Relaxed structures from a DFT study of H2 adsorbed on Ir(111) precovered with 1.2 (EtCp) per nm²

They can include metastable forms and reference structures, such as a clean host or a free molecule. Learned potentials proposed many of the starting structures, and made any amorphous part.

A slab (C14H18Ir150), relaxed in rev-vdW-DF2 with the first 100 atoms held:
182
Lattice="13.643 0 0 -6.8215 11.8152 0 0 0 30" pbc="T T F"
Ir 1.364 0.788 6
Ir 4.093 0.788 6
Ir 6.821 0.788 6
Ir 9.55 0.788 6
Ir 12.279 0.788 6
Ir 0 3.151 6
Ir 2.729 3.151 6
Ir 5.457 3.151 6
Ir 8.186 3.151 6
Ir 10.914 3.151 6
Ir -1.364 5.514 6
Ir 1.364 5.514 6
Ir 4.093 5.514 6
Ir 6.822 5.514 6
Ir 9.55 5.514 6
Ir -2.729 7.877 6
Ir 0 7.877 6
Ir 2.729 7.877 6
Ir 5.457 7.877 6
Ir 8.186 7.877 6
Ir -4.093 10.24 6
Ir -1.364 10.24 6
Ir 1.364 10.24 6
Ir 4.093 10.24 6
Ir 6.822 10.24 6
Ir 0 0 8.228
Ir 2.729 0 8.228
Ir 5.457 0 8.228
Ir 8.186 0 8.228
Ir 10.914 0 8.228
Ir -1.364 2.363 8.228
Ir 1.364 2.363 8.228
Ir 4.093 2.363 8.228
Ir 6.822 2.363 8.228
Ir 9.55 2.363 8.228
Ir -2.729 4.726 8.228
Ir 0 4.726 8.228
Ir 2.729 4.726 8.228
Ir 5.457 4.726 8.228
Ir 8.186 4.726 8.228
Ir -4.093 7.089 8.228
Ir -1.364 7.089 8.228
Ir 1.364 7.089 8.228
Ir 4.093 7.089 8.228
Ir 6.821 7.089 8.228
Ir -5.457 9.452 8.228
Ir -2.729 9.452 8.228
Ir 0 9.452 8.228
Ir 2.729 9.452 8.228
Ir 5.457 9.452 8.228
Ir 0 1.575 10.456
Ir 2.729 1.575 10.456
Ir 5.457 1.575 10.456
Ir 8.186 1.575 10.456
Ir 10.914 1.575 10.456
Ir -1.364 3.938 10.456
Ir 1.364 3.938 10.456
Ir 4.093 3.938 10.456
Ir 6.822 3.938 10.456
Ir 9.55 3.938 10.456
Ir -2.729 6.301 10.456
Ir 0 6.301 10.456
Ir 2.729 6.301 10.456
Ir 5.457 6.301 10.456
Ir 8.186 6.301 10.456
Ir -4.093 8.665 10.456
Ir -1.364 8.665 10.456
Ir 1.364 8.665 10.456
Ir 4.093 8.665 10.456
Ir 6.821 8.665 10.456
Ir -5.457 11.027 10.456
Ir -2.729 11.027 10.456
Ir 0 11.027 10.456
Ir 2.729 11.027 10.456
Ir 5.457 11.027 10.456
Ir 1.364 0.788 12.684
Ir 4.093 0.788 12.684
Ir 6.821 0.788 12.684
Ir 9.55 0.788 12.684
Ir 12.279 0.788 12.684
Ir 0 3.151 12.684
Ir 2.729 3.151 12.684
Ir 5.457 3.151 12.684
Ir 8.186 3.151 12.684
Ir 10.914 3.151 12.684
Ir -1.364 5.514 12.684
Ir 1.364 5.514 12.684
Ir 4.093 5.514 12.684
Ir 6.822 5.514 12.684
Ir 9.55 5.514 12.684
Ir -2.729 7.877 12.684
Ir 0 7.877 12.684
Ir 2.729 7.877 12.684
Ir 5.457 7.877 12.684
Ir 8.186 7.877 12.684
Ir -4.093 10.24 12.684
Ir -1.364 10.24 12.684
Ir 1.364 10.24 12.684
Ir 4.093 10.24 12.684
Ir 6.822 10.24 12.684
Ir 0.006 0.012 14.906
Ir 2.73 0.025 14.924
Ir 5.456 0.007 14.892
Ir 8.187 0.007 14.897
Ir 10.919 0.006 14.895
Ir -1.357 2.367 14.904
Ir 1.369 2.365 14.92
Ir 4.08 2.361 14.91
Ir 6.824 2.375 14.908
Ir 9.555 2.388 14.924
Ir 0.014 4.721 14.918
Ir 2.72 4.713 14.912
Ir 5.462 4.721 14.913
Ir 8.192 4.727 14.921
Ir 10.903 4.717 14.914
Ir -1.37 7.083 14.9
Ir 1.369 7.082 14.888
Ir 4.099 7.082 14.898
Ir 6.838 7.083 14.911
Ir 9.541 7.075 14.904
Ir -5.456 9.45 14.896
Ir -2.73 9.453 14.897
Ir 0.001 9.453 14.889
Ir 2.733 9.451 14.89
Ir 5.461 9.453 14.895
Ir 8.181 1.532 17.065
Ir 5.468 1.554 17.074
Ir 10.921 1.555 17.073
Ir -1.378 3.949 17.054
Ir 4.115 3.954 17.056
Ir -2.694 6.327 17.055
Ir 0.004 6.333 17.073
Ir 2.729 6.335 17.075
Ir 5.423 6.325 17.059
Ir -4.086 8.683 17.072
Ir -1.358 8.668 17.083
Ir 1.365 8.67 17.078
Ir 4.087 8.671 17.082
Ir 6.814 8.684 17.076
Ir -5.459 10.99 17.06
Ir -2.706 11.015 17.077
Ir 0.005 11.018 17.079
Ir 2.729 11.016 17.076
Ir 5.444 11.015 17.084
Ir -0.015 1.552 17.154
Ir 6.805 3.917 17.157
Ir 8.177 6.331 17.25
Ir 2.745 1.543 17.316
Ir 9.566 3.909 17.315
Ir 1.356 3.97 17.259
C 0.491 1.873 19.197
C 7.321 4.24 19.198
C 1.881 1.307 19.35
C 2.819 2.402 19.337
C 0.659 3.357 19.259
C 2.059 3.682 19.306
C 9.646 4.779 19.335
C 7.484 5.725 19.256
C 8.881 6.055 19.302
C 8.713 3.68 19.35
H 10.87 1.768 19.483
H -2.782 11.2 19.51
H 8.341 1.581 19.625
H -0.124 4.009 19.648
H 6.694 6.375 19.638
H -5.324 11.024 19.61
H 2.463 4.599 19.737
H 9.285 6.975 19.728
H -0.284 1.431 19.837
H 3.815 2.348 19.779
H 6.548 3.8 19.843
H 10.642 4.735 19.776
C 2.046 0.024 20.13
C 8.889 2.401 20.134
C 10.317 1.965 20.426
C -3.355 11.397 20.439
H 4.021 0.341 21.011
H 10.325 1.033 21.008
H 10.875 2.731 20.987
H -3.358 10.464 21.021
H 1.497 0.178 21.081
H 8.354 2.557 21.092
